Relaxed structures from a DFT study of Al on Zr's site paired with one Zr vacancy in Al3Zr (I4/mmm)

They can include metastable forms and reference structures, such as a clean host or a free molecule. Learned potentials proposed many of the starting structures, and made any amorphous part.

A periodic cell (Al151Zr48), relaxed in r2SCAN:
199
Lattice="-10.004 10.004 -8.6122 -10.004 10.004 8.6122 10.004 10.004 -8.6122" pbc="T T T"
Al -1.951 18.052 -15.082
Al -2.008 16.007 -12.93
Al 2.011 16.007 -12.93
Al -3.996 18.002 -12.929
Al 0.001 17.985 -12.939
Al -2.034 20.022 -12.932
Al -3.998 22.03 -12.933
Al -4.006 16.006 -10.778
Al 0.004 15.998 -10.8
Al -4.009 20.005 -10.796
Zr 2.013 14.001 -10.652
Zr -1.997 18.007 -10.671
Zr -6.006 13.991 -10.639
Zr -2.008 14 -10.649
Zr -6.01 17.998 -10.649
Zr -6.005 22.011 -10.649
Al -8.117 13.993 -8.651
Al -8.11 10.044 -8.567
Al -4.011 10.012 -8.617
Al 0.006 10.008 -8.607
Al 4.024 10.029 -8.616
Al 8.092 10.009 -8.576
Al -6.045 12.007 -8.608
Al -2.002 12.006 -8.612
Al 2.015 12.009 -8.614
Al 6.099 12.041 -8.622
Al -4.01 13.999 -8.605
Al 0.006 14.005 -8.616
Al 4.054 13.999 -8.619
Al -6.028 15.986 -8.618
Al -2.002 16.003 -8.622
Al 2.014 16 -8.623
Al -8.033 17.957 -8.62
Al -4.009 17.998 -8.622
Al 0.006 18 -8.627
Al -9.999 20.003 -8.606
Al -6.017 19.998 -8.617
Al -2.002 20.003 -8.622
Al -8.007 22.009 -8.614
Al -4.008 22.008 -8.616
Al -6.013 24.015 -8.612
Al -8.023 26.032 -8.606
Al -10.001 28.088 -8.569
Zr -5.996 10.019 -6.575
Zr -2.007 10.013 -6.575
Zr 2.013 10.012 -6.572
Zr 6.01 10.016 -6.578
Zr -5.999 14.008 -6.561
Zr -1.995 14.008 -6.574
Zr 2.015 14.008 -6.577
Zr -10.006 18.003 -6.563
Zr -6.012 17.994 -6.584
Zr -2.001 17.999 -6.594
Zr -10.002 22.015 -6.569
Zr -6.008 22.002 -6.579
Zr -2.003 22.003 -6.578
Zr -10.003 25.999 -6.566
Al -8.052 8.055 -6.481
Al -11.957 12.015 -6.522
Al -8.03 11.995 -6.467
Al 4.019 12.017 -6.457
Zr -9.981 14.018 -6.494
Al -11.986 15.974 -6.507
Al -8.01 15.997 -6.456
Al 0.007 16.003 -6.45
Al -4.006 19.999 -6.454
Al -4.004 8.004 -6.445
Al 0.001 8.012 -6.416
Al 4.008 8.003 -6.447
Al -4.001 12.017 -6.443
Al 0.008 12.009 -6.441
Al -4.003 16.002 -6.446
Al -12 20.008 -6.441
Al -8.009 20.001 -6.449
Al 0.001 19.997 -6.446
Al -12.007 24.01 -6.44
Al -7.997 24.011 -6.438
Al -4.012 24.01 -6.448
Al -10.005 10.083 -6.335
Al -4.003 6.007 -4.3
Al -0.005 6.027 -4.285
Al 3.994 6.005 -4.285
Al -6.005 8.001 -4.317
Al -2.011 8.008 -4.294
Al 2.009 8 -4.288
Al -7.968 10.017 -4.315
Al -4.007 10.011 -4.301
Al 0.002 10.002 -4.307
Al 4.01 10.012 -4.305
Al -5.996 12.024 -4.309
Al -1.998 12.01 -4.305
Al 2.006 12.009 -4.308
Al -10.002 12.063 -4.298
Al -12.012 14.016 -4.319
Al -7.987 14.015 -4.304
Al -3.995 14.011 -4.307
Al 0.003 14.008 -4.304
Al 4.004 14.011 -4.311
Al -14 16.004 -4.31
Al -10.007 16.005 -4.299
Al -6 16.007 -4.301
Al -1.996 16.007 -4.307
Al 2.004 16.008 -4.309
Al -12.002 18 -4.311
Al -8.005 18.004 -4.307
Al -4.003 18.003 -4.309
Al 0.003 18.003 -4.323
Al -14.002 20.004 -4.304
Al -10.002 20.005 -4.31
Al -6.006 20.001 -4.305
Al -2.017 19.994 -4.315
Al -12.005 22.006 -4.305
Al -8.001 22.005 -4.306
Al -4.01 21.992 -4.305
Al -14.012 24.005 -4.305
Al -10.004 24.012 -4.302
Al -5.992 24.003 -4.303
Al -0.163 3.95 -2.202
Al -5.99 5.998 -2.16
Al -1.98 5.984 -2.164
Al -10.002 10.008 -2.193
Al -5.992 10.005 -2.173
Al -2.003 10.008 -2.168
Al 2.003 9.999 -2.163
Al -14.008 14.013 -2.163
Al -10.003 14.016 -2.156
Al -5.998 14.013 -2.159
Al -1.995 14.008 -2.167
Al 2 14.008 -2.178
Al -14.009 18.013 -2.171
Al -10.003 18.008 -2.167
Al -5.998 18.009 -2.158
Al -1.992 18.014 -2.161
Al -14.01 22 -2.167
Al -10 22.01 -2.171
Al -5.991 22.006 -2.16
Al -1.995 21.992 -2.171
Zr -3.99 3.988 -2.069
Al 1.941 5.94 -2.126
Zr -8.002 8.006 -2.063
Zr 0.002 16.007 -2.056
Zr -4.003 19.999 -2.052
Zr -0.005 19.995 -2.098
Zr -3.992 8.002 -2.039
Zr -0.004 8.009 -2.042
Zr -12.004 12.006 -2.042
Zr -8.001 12.008 -2.038
Zr -3.997 12.012 -2.034
Zr 0.002 11.999 -2.043
Zr -16.019 16.021 -2.029
Zr -12.008 16.014 -2.018
Zr -7.999 16.013 -2.018
Zr -3.989 16.016 -2.028
Zr -16.008 20.012 -2.048
Zr -12.001 20.009 -2.035
Zr -8.001 20.008 -2.038
Al -0.057 2.046 0
Al -3.918 5.947 -0.013
Al -0.064 5.88 -0.047
Al -5.983 7.979 -0.007
Al -1.985 8.001 -0.006
Al -7.991 9.998 -0.007
Al -3.997 10.002 0.001
Al -10.001 12.003 0.001
Al -5.997 12.008 0.006
Al -1.996 12.003 0.002
Al -12.008 14.009 0.005
Al -8 14.009 0.014
Al -3.991 14.011 0.006
Al 0.001 14.01 -0.007
Al -14.014 16.016 0.006
Al -10.001 16.012 0.017
Al -5.995 16.011 0.014
Al -1.982 16.029 0.008
Al -16.04 18.034 0.007
Al -12.006 18.013 0.009
Al -7.991 18.014 0.011
Al -3.979 18.025 0.01
Zr -7.995 7.995 2.022
Zr -3.982 7.993 2.028
Zr -3.998 12.003 2.041
Zr -16.015 16.015 2.034
Zr -3.993 16.011 2.041
Zr -3.994 4.002 2.059
Zr -8.007 12.004 2.052
Zr -12.004 16.005 2.055
Zr -8.008 16.001 2.072
Al -5.984 5.996 2.155
Al -5.996 9.997 2.157
Al -10.008 14.002 2.189
Al -5.997 14.007 2.198
Al -5.999 7.999 4.301
Al -7.99 9.998 4.305
Al -10.011 11.963 4.302
Al -6.004 11.99 4.322
Al -12.06 13.996 4.297
Al -8.001 13.997 4.348
Al -8.013 8.019 6.462
Al -8.063 12.04 6.479

A periodic cell (Al151Zr48), relaxed in r2SCAN:
199
Lattice="-10.004 10.004 -8.6122 -10.004 10.004 8.6122 10.004 10.004 -8.6122" pbc="T T T"
Al -1.958 18.036 -15.06
Al -0.014 20.018 -14.924
Al -2.01 16.002 -12.933
Al 2.016 15.997 -12.93
Al -4.01 17.996 -12.919
Al 0.008 17.964 -12.931
Al -2.037 20.01 -12.894
Al -4.051 22.044 -12.925
Al -4.011 16.002 -10.78
Al 0.007 15.998 -10.796
Al -3.958 20.069 -10.776
Al -4.002 24.005 -10.801
Zr -2.004 14.005 -10.65
Zr -6.006 18.004 -10.652
Zr -2 17.989 -10.684
Zr -6.041 22.015 -10.653
Zr -6.014 13.991 -10.642
Zr 2.006 13.997 -10.649
Zr -6.027 26.026 -10.638
Al -2.003 20.102 -8.708
Al -3.937 22.022 -8.683
Al -8.076 10 -8.552
Al 4.008 10.001 -8.609
Al -6.015 11.987 -8.602
Al -2.002 12.003 -8.614
Al 1.998 12.001 -8.612
Al 6.027 11.989 -8.582
Al -8.005 13.989 -8.604
Al -4.002 14 -8.613
Al -0.003 14.005 -8.616
Al 3.996 14.002 -8.61
Al -10.002 16.002 -8.604
Al -5.996 16.009 -8.614
Al -2.001 16.013 -8.617
Al 1.992 16.012 -8.623
Al -7.999 18.011 -8.612
Al -3.984 18.034 -8.636
Al -0.018 18.035 -8.645
Al -10.002 20.006 -8.609
Al -5.984 20.025 -8.627
Al -8.005 22.006 -8.608
Al -5.993 24.001 -8.623
Al -8.018 26.028 -8.604
Al 8.08 10.009 -8.533
Al -10.001 11.934 -8.543
Al -10.003 28.085 -8.549
Zr -5.972 9.996 -6.568
Zr -2.005 10 -6.573
Zr 1.997 9.996 -6.575
Zr -9.965 14.02 -6.569
Zr -5.992 14.009 -6.577
Zr -2 14.008 -6.575
Zr 1.989 14.012 -6.579
Zr 5.965 14.003 -6.578
Zr -10.005 18.002 -6.573
Zr -5.98 18.025 -6.586
Zr -1.999 18.014 -6.583
Zr 1.979 18.026 -6.599
Zr -10.003 22.01 -6.57
Zr -5.999 22.008 -6.569
Zr -9.997 25.98 -6.568
Al -8.037 8.037 -6.47
Zr 5.994 10.004 -6.543
Al -8.022 11.959 -6.458
Al -0.006 16.014 -6.453
Al -3.984 20.027 -6.474
Al -3.996 7.992 -6.444
Al -0.004 7.998 -6.444
Al 4.001 7.995 -6.445
Al -11.976 12.026 -6.352
Al -3.996 12.009 -6.443
Al -0.002 12.004 -6.444
Al 3.986 12.004 -6.439
Al -7.988 16.016 -6.443
Al -3.995 16.012 -6.445
Al -12.005 20.002 -6.441
Al -8.001 20.006 -6.444
Al -12.01 24.004 -6.446
Al -7.993 24.002 -6.444
Al -12.01 15.963 -6.339
Al -3.993 5.993 -4.303
Al -0.001 5.994 -4.303
Al 3.994 5.992 -4.307
Al -5.997 7.99 -4.318
Al -1.998 7.996 -4.307
Al 1.997 7.997 -4.308
Al -7.974 10.008 -4.319
Al -3.998 9.999 -4.302
Al -0.003 9.999 -4.308
Al 4.012 10.006 -4.291
Al -5.995 12.015 -4.321
Al -1.999 12.006 -4.305
Al 1.998 12.008 -4.312
Al -9.987 12.067 -4.318
Al -8 14.018 -4.314
Al -3.993 14.013 -4.306
Al -0.003 14.011 -4.306
Al 4 14.021 -4.305
Al -13.985 15.963 -4.292
Al -10.03 15.959 -4.287
Al -5.987 16.016 -4.307
Al -1.996 16.016 -4.311
Al 1.986 16.016 -4.309
Al -12.007 17.979 -4.299
Al -8.011 17.994 -4.307
Al -3.989 18.018 -4.309
Al -0.007 18.012 -4.319
Al -14.008 20.003 -4.306
Al -10.004 20.003 -4.308
Al -5.999 20.009 -4.306
Al -2.002 20.01 -4.31
Al -12.007 22.003 -4.304
Al -7.997 22.004 -4.307
Al -3.999 22.005 -4.298
Al -14.012 24.001 -4.306
Al -10.001 24.006 -4.302
Al -5.995 24 -4.304
Al -12.042 12.16 -2.38
Al -5.999 5.998 -2.163
Al -1.997 5.995 -2.158
Al 2.001 5.998 -2.167
Al -5.994 9.997 -2.182
Al -1.999 10 -2.163
Al 1.998 9.997 -2.17
Al -10.066 10.072 -2.192
Al -10.029 13.987 -2.194
Al -5.991 14.017 -2.166
Al -1.996 14.009 -2.167
Al 1.99 14.016 -2.17
Al -14.017 18.007 -2.178
Al -9.997 18.004 -2.18
Al -5.997 18.012 -2.17
Al -14.008 22.003 -2.17
Al -10.004 22.005 -2.17
Al -5.997 22.006 -2.164
Zr -8.008 8.007 -2.064
Zr -7.976 12.006 -2.067
Al -1.986 18.025 -2.145
Zr -3.985 3.987 -2.01
Zr -0.001 4.001 -2.028
Zr -3.993 7.995 -2.034
Zr -0.002 7.997 -2.037
Zr -3.998 12.007 -2.038
Zr 0.003 12.004 -2.042
Zr -12.009 16.031 -2.026
Zr -7.99 16.011 -2.033
Zr -3.984 16.023 -2.029
Zr -0.002 16.009 -2.049
Zr -16.009 20.011 -2.048
Zr -12.005 20.001 -2.041
Zr -7.999 20.009 -2.04
Zr -3.996 20.012 -2.033
Al -10.073 12.016 -0.078
Al -12.01 13.948 -0.057
Al -1.985 3.986 0.046
Al -3.998 5.999 0.014
Al -6.006 8.008 -0.008
Al -1.999 7.99 0.009
Al -8.024 10.022 -0.03
Al -4.002 10.002 0
Al -6.002 12.001 -0.004
Al -1.999 12.004 0
Al -8.018 13.991 -0.02
Al -3.995 14.007 0.001
Al 0.001 14.007 -0.006
Al -13.999 15.992 -0.01
Al -10.017 15.987 -0.014
Al -5.997 16.01 0
Al -1.983 16.025 0.012
Al -16.023 18.018 0.008
Al -12.006 18.003 0.004
Al -8.003 18.003 -0.003
Al -3.98 18.023 0.019
Al -14.008 20.003 -0.007
Al -10.005 20.004 -0.001
Zr -4.002 8.004 2.037
Zr -8.004 12.004 2.031
Zr -4.004 12.001 2.039
Zr -15.995 15.993 2.03
Zr -12.003 16.004 2.045
Zr -8.016 15.99 2.026
Zr -4.003 15.999 2.037
Al -10.02 10.024 2.127
Zr -12.003 12.01 2.06
Al -13.993 13.995 2.148
Al -10.016 13.992 2.149
Al -6.012 6.011 2.169
Al -6.005 10.002 2.162
Al -6.004 14 2.168
Al -5.995 7.994 4.304
Al -8.001 10.006 4.295
Al -10.001 12.008 4.304
Al -6.009 11.999 4.303
Al -12 14.003 4.314
Al -8.009 13.997 4.305
Al -8.019 8.019 6.461
Zr -10.007 10.01 6.544
Al -11.99 11.995 6.477
Al -8.016 11.993 6.461

A periodic cell (Al151Zr48), relaxed in r2SCAN:
199
Lattice="-10.004 10.004 -8.6122 -10.004 10.004 8.6122 10.004 10.004 -8.6122" pbc="T T T"
Al -2.185 18.282 -15.094
Al 0.053 19.784 -14.864
Zr -2.038 21.636 -14.906
Al -2.011 16.019 -12.922
Al 2.02 15.994 -12.914
Al -4.043 17.946 -12.891
Al 0.034 17.908 -12.834
Al -4.055 22.023 -12.838
Al -2.009 19.895 -12.744
Al -4.024 15.987 -10.788
Al -3.97 20.047 -10.751
Al 0.019 15.981 -10.741
Zr -6.033 22.014 -10.658
Zr -6.027 13.982 -10.636
Zr -2 14.001 -10.64
Zr 2.021 13.986 -10.642
Zr -6.02 17.994 -10.646
Zr -2 17.966 -10.645
Al -1.998 20.071 -8.664
Al -3.939 22.019 -8.669
Al -8.08 10.009 -8.589
Al 4.066 10.006 -8.607
Al 6.056 11.906 -8.574
Al -6.027 11.987 -8.606
Al -1.997 12.001 -8.611
Al 2.034 11.981 -8.61
Al -8.039 13.963 -8.599
Al -4.008 13.993 -8.607
Al 0.016 13.988 -8.6
Al 4.035 13.96 -8.605
Al -6.014 15.994 -8.612
Al -1.997 15.992 -8.602
Al 2.017 15.985 -8.601
Al -8.012 18.007 -8.618
Al -3.995 18.014 -8.625
Al -0.002 18.01 -8.618
Al -5.999 20.025 -8.627
Al -8.014 22.029 -8.609
Al -6.003 24.011 -8.625
Al -8.031 26.041 -8.605
Al -10.065 11.879 -8.523
Zr -6.004 10.01 -6.564
Zr -1.998 10.005 -6.569
Zr 2.012 10.002 -6.568
Zr -6.006 13.996 -6.576
Zr -1.997 13.998 -6.57
Zr 2.033 13.975 -6.57
Zr -10.007 18.014 -6.579
Zr -5.996 18.02 -6.602
Zr -1.999 18.001 -6.587
Zr -10.011 22.029 -6.571
Zr -6.009 22.02 -6.583
Zr -10.038 26.078 -6.558
Al -7.99 8.004 -6.486
Al 4.124 8.127 -6.475
Al 4.177 11.85 -6.462
Al -8.094 11.952 -6.462
Zr -9.994 14.041 -6.538
Al -8.002 16.006 -6.458
Al 4.004 16.001 -6.455
Al -3.991 20.022 -6.47
Al -3.999 8.003 -6.441
Al 0.008 8.004 -6.443
Al -4.003 12.005 -6.437
Al 0.016 12 -6.438
Al -12.01 16.01 -6.436
Al -4.005 16.002 -6.442
Al 0.014 15.994 -6.444
Al -12.006 20.02 -6.441
Al -8.007 20.018 -6.446
Al -12.008 24.048 -6.439
Al -8.018 24.034 -6.446
Al -3.991 5.99 -4.306
Al -0.005 5.995 -4.304
Al 3.978 5.993 -4.307
Al -5.988 7.99 -4.307
Al -2 7.999 -4.306
Al 1.993 7.989 -4.312
Al -7.946 9.974 -4.268
Al -3.998 10.006 -4.3
Al 0.003 10.002 -4.3
Al 3.958 9.979 -4.285
Al -9.95 12.009 -4.271
Al -6 12.017 -4.315
Al -1.997 12.008 -4.303
Al 2.009 12.011 -4.316
Al -12.007 14.033 -4.315
Al -7.989 14.023 -4.304
Al -3.996 14.013 -4.304
Al 0.002 14.009 -4.303
Al 3.985 14.018 -4.299
Al -14.018 16.009 -4.294
Al -9.991 16.011 -4.294
Al -5.997 16.015 -4.312
Al -1.997 16.008 -4.319
Al 1.998 16.012 -4.309
Al -12.006 18.014 -4.311
Al -8 18.018 -4.314
Al -4.002 18.007 -4.329
Al 0.002 18.006 -4.327
Al -14.01 20.017 -4.306
Al -10.001 20.015 -4.308
Al -6.005 20.012 -4.324
Al -2.002 20.002 -4.335
Al -12.007 22.018 -4.303
Al -8.004 22.016 -4.314
Al -4.002 22.012 -4.32
Al -14.015 24.015 -4.295
Al -10.006 24.019 -4.295
Al -5.991 24.003 -4.311
Al -5.987 5.987 -2.154
Al -2.001 5.989 -2.164
Al 1.987 5.991 -2.161
Al -5.988 9.999 -2.157
Al -2.001 10.008 -2.167
Al 1.988 9.998 -2.187
Al -11.992 12.059 -2.249
Al -13.984 13.987 -2.157
Al -10.025 13.989 -2.166
Al -5.997 14.021 -2.164
Al -2.002 14.017 -2.164
Al 1.992 14.023 -2.163
Al -14.014 18.013 -2.177
Al -9.997 18.013 -2.171
Al -5.997 18.017 -2.171
Al -2.006 18.034 -2.175
Al 1.99 18.016 -2.153
Al -14.01 22.006 -2.165
Al -10.001 22.005 -2.164
Al -5.988 21.997 -2.16
Al -2.002 21.981 -2.174
Al -10.033 10.033 -2.127
Zr -7.981 12.006 -2.06
Zr -3.991 16.019 -2.051
Zr -8.003 20.012 -2.058
Zr -4.021 20.003 -2.124
Zr -3.985 3.987 -2.042
Zr -0.016 3.989 -2.039
Zr -7.98 7.983 -2.022
Zr -3.994 7.995 -2.036
Zr -0.012 7.996 -2.034
Zr -4.002 12.014 -2.035
Zr -0.001 12.016 -2.033
Zr -16.023 16.027 -2.026
Zr -12.005 16.031 -2.049
Zr -7.988 16.027 -2.03
Zr -0.014 16.02 -2.049
Zr -16.012 20.012 -2.05
Zr -12.006 20.003 -2.042
Al -10.063 12.014 -0.057
Al -12.001 13.949 -0.057
Al -3.979 5.984 0.002
Al -0.023 5.984 -0.001
Al -5.993 7.999 0
Al -2.003 8.008 0.002
Al -8.008 10.02 -0.013
Al -3.999 10.012 0.003
Al -0.004 10.014 0.001
Al -5.997 12.018 0.002
Al -2.002 12.022 -0.001
Al -8.007 14.007 -0.012
Al -3.996 14.03 -0.002
Al -0.01 14.042 0.009
Al -13.995 16.005 -0.013
Al -10.008 16.008 -0.009
Al -5.982 16.04 0.002
Al -2.01 16.082 0.004
Al -16.027 18.025 0.001
Al -12.004 18.013 0.002
Al -7.979 18.028 0
Al -3.998 18.096 0.006
Al -0.028 18.097 0.008
Al -14.013 20.005 -0.001
Al -9.996 20.006 -0.003
Al -2 20.006 -0.042
Al -2.001 3.873 0.063
Zr -8.007 8.014 2.018
Zr -4.001 8.01 2.036
Zr -7.999 12.012 2.033
Zr -3.999 12.025 2.041
Zr -15.995 16 2.028
Zr -12.004 16.01 2.038
Zr -7.994 16.019 2.028
Zr -4.002 16.032 2.043
Zr -4.021 4.019 2.072
Al -10.013 10.016 2.148
Zr -12.001 12.009 2.056
Al -13.994 13.996 2.144
Al -10.007 14.005 2.144
Al -6 10.013 2.168
Al -6.002 14.023 2.17
Al -6.008 8.012 4.303
Al -8.004 10.006 4.291
Al -10.001 12.011 4.295
Al -6.009 12.007 4.304
Al -12.002 14.005 4.305
Al -8.015 13.999 4.305
Zr -9.994 9.997 6.495
Al -8.026 11.992 6.461

A periodic cell (Al151Zr48), relaxed in r2SCAN:
199
Lattice="-10.004 10.004 -8.6122 -10.004 10.004 8.6122 10.004 10.004 -8.6122" pbc="T T T"
Al -1.899 18.115 -15.081
Al -2.03 20.039 -12.96
Al -2.008 16.032 -12.929
Al 2.015 16.006 -12.927
Al -4.019 17.996 -12.92
Al 0.019 18.005 -12.927
Al -4.148 21.975 -12.905
Al -4.015 16.008 -10.768
Al 0 16.011 -10.804
Al -4.028 20.025 -10.792
Al -2.039 21.913 -10.842
Al -3.97 23.958 -10.803
Zr 6.009 13.994 -10.654
Zr -2.004 18.02 -10.68
Zr -6.022 13.994 -10.645
Zr -2.01 14.015 -10.648
Zr 2.004 14.005 -10.647
Zr -6.031 17.986 -10.636
Zr -6.068 22 -10.643
Zr -6.031 26.025 -10.639
Al -2.006 20.074 -8.66
Al -3.946 22.022 -8.682
Al -8.075 10.013 -8.572
Al 4.005 10.005 -8.61
Al 8.087 10.021 -8.559
Al -10.002 11.997 -8.57
Al -6.049 12 -8.589
Al -2.01 12.01 -8.613
Al 1.992 12.007 -8.611
Al 6.027 12.002 -8.597
Al -8.094 13.981 -8.56
Al -4.025 14.004 -8.601
Al -0.01 14.013 -8.612
Al 4.005 14.004 -8.61
Al -6.031 15.986 -8.59
Al -2.014 16.017 -8.617
Al 1.992 16.008 -8.613
Al -8.021 17.985 -8.6
Al -3.999 18.02 -8.627
Al -0.017 18.026 -8.634
Al -5.996 20.016 -8.618
Al -8.014 22.012 -8.604
Al -6.003 24.006 -8.625
Al -8.024 26.038 -8.606
Al -10.003 28.077 -8.578
Al -10.012 15.932 -8.536
Zr -5.972 9.984 -6.575
Zr -2.008 10 -6.578
Zr 1.984 9.995 -6.578
Zr 5.989 9.996 -6.567
Al -11.89 11.955 -6.574
Zr -2.012 14.01 -6.57
Zr 1.987 14.011 -6.572
Zr 5.946 13.991 -6.576
Zr -5.994 18.02 -6.577
Zr -2.007 18.009 -6.576
Zr -9.994 18.062 -6.573
Zr -10.005 22.018 -6.566
Zr -5.998 22.017 -6.577
Zr -10.001 26.02 -6.563
Al 3.999 7.998 -6.455
Al -8.096 8.112 -6.478
Al -8.09 11.831 -6.461
Zr -6.032 13.989 -6.545
Al -3.99 20.023 -6.465
Al -3.996 7.99 -6.443
Al -0.009 7.998 -6.448
Al -4.008 12.005 -6.434
Al -0.012 12.006 -6.441
Al 3.971 11.986 -6.438
Al -11.913 15.924 -6.441
Al -8.056 15.997 -6.442
Al -4.015 16.004 -6.442
Al -0.012 16.013 -6.446
Al -12.011 20.019 -6.44
Al -7.992 20.025 -6.441
Al -12.005 24.025 -6.433
Al -8 24.02 -6.44
Al -9.825 13.859 -6.332
Zr -11.928 13.817 -4.367
Al -3.988 5.989 -4.303
Al -0.006 5.992 -4.308
Al 3.992 5.994 -4.301
Al -5.98 7.972 -4.311
Al -1.998 7.992 -4.307
Al 1.979 7.987 -4.303
Al -7.925 9.97 -4.309
Al -3.987 9.993 -4.296
Al -0.013 9.998 -4.304
Al 3.967 9.977 -4.296
Al -9.839 11.877 -4.309
Al -5.984 11.994 -4.308
Al -2.003 12.005 -4.301
Al 1.979 12.004 -4.309
Al -4.004 14.013 -4.292
Al -0.008 14.013 -4.302
Al 3.977 14.025 -4.281
Al -13.988 15.989 -4.314
Al -9.984 16.041 -4.32
Al -5.989 16.028 -4.297
Al -2.004 16.015 -4.307
Al 1.978 16.017 -4.303
Al -12.011 18.01 -4.333
Al -7.988 18.019 -4.309
Al -3.993 18.018 -4.303
Al -0.007 18.012 -4.312
Al -14.011 20.02 -4.303
Al -10.004 20.023 -4.301
Al -5.994 20.022 -4.301
Al -2.003 20.015 -4.307
Al -12.01 22.017 -4.299
Al -7.999 22.02 -4.305
Al -3.999 22.013 -4.303
Al -14.011 24.017 -4.296
Al -10.004 24.022 -4.299
Al -5.997 24.01 -4.301
Al -7.937 14.001 -4.243
Al -5.993 5.994 -2.161
Al -1.992 5.983 -2.156
Al -9.987 10.025 -2.197
Al -5.971 9.982 -2.169
Al -1.996 9.999 -2.157
Al 1.979 9.989 -2.16
Al -10.036 13.919 -2.163
Al -1.997 14.013 -2.159
Al 1.982 14.019 -2.158
Al -14.021 18.011 -2.189
Al -9.988 18.018 -2.197
Al -5.993 18.019 -2.153
Al -1.989 18.025 -2.158
Al -14.015 22.015 -2.168
Al -10.008 22.017 -2.168
Al -5.999 22.013 -2.17
Zr -0.007 4.003 -2.079
Al 1.979 5.983 -2.138
Al -5.971 14.02 -2.137
Zr -11.997 16.039 -2.059
Zr -7.991 7.993 -2.046
Zr -3.976 7.98 -2.016
Zr -0.008 7.994 -2.036
Zr -7.925 11.984 -2.029
Zr -3.987 12.005 -2.03
Zr -0.002 12.006 -2.041
Zr -7.979 16.015 -2.037
Zr -3.978 16.03 -2.025
Zr -0.006 16.015 -2.048
Zr -16.018 20.023 -2.037
Zr -12.01 20.012 -2.04
Zr -7.999 20.019 -2.036
Zr -3.988 20.026 -2.028
Al -10.059 12.011 -0.07
Al -3.97 5.982 0.018
Al -5.994 7.997 0.005
Al -1.983 7.982 0.02
Al -8.01 10.011 -0.011
Al -3.99 10.003 0.01
Al 0.001 10.011 -0.002
Al -5.983 12 0.011
Al -1.997 12.014 0.005
Al -12.008 13.957 -0.05
Al -8.001 13.994 -0.017
Al -3.986 14.019 0.012
Al -0.005 14.018 0.002
Al -13.999 15.985 -0.022
Al -10.014 15.98 -0.025
Al -5.989 16.016 0.003
Al -1.983 16.037 0.012
Al -16.027 18.02 -0.002
Al -12.007 17.998 -0.014
Al -8.003 18.006 -0.01
Al -3.978 18.029 0.016
Al -14.01 20.013 -0.011
Al -10.01 20.011 -0.005
Al -1.93 3.978 0.055
Zr -8.019 8.018 2.02
Zr -4.001 8.011 2.034
Zr -8.002 12.01 2.027
Zr -4.001 12.011 2.047
Zr -16.006 16.008 2.022
Zr -12.003 16.006 2.041
Zr -8.019 15.993 2.018
Zr -3.99 16.024 2.046
Al -10.018 10.019 2.14
Zr -12.006 12.01 2.058
Al -10.017 13.996 2.149
Al -6.012 6.017 2.187
Al -6.001 10.007 2.174
Al -13.996 14.005 2.152
Al -5.997 14.014 2.167
Al -6.003 8.003 4.305
Al -8.005 10.009 4.298
Al -10.002 12.008 4.297
Al -6.006 12.012 4.306
Al -12.008 14.007 4.303
Al -8.008 14.005 4.299
Al -8.017 8.018 6.454
Zr -10.005 10.004 6.538
Al -11.985 12.009 6.458
Al -8.028 12.005 6.459
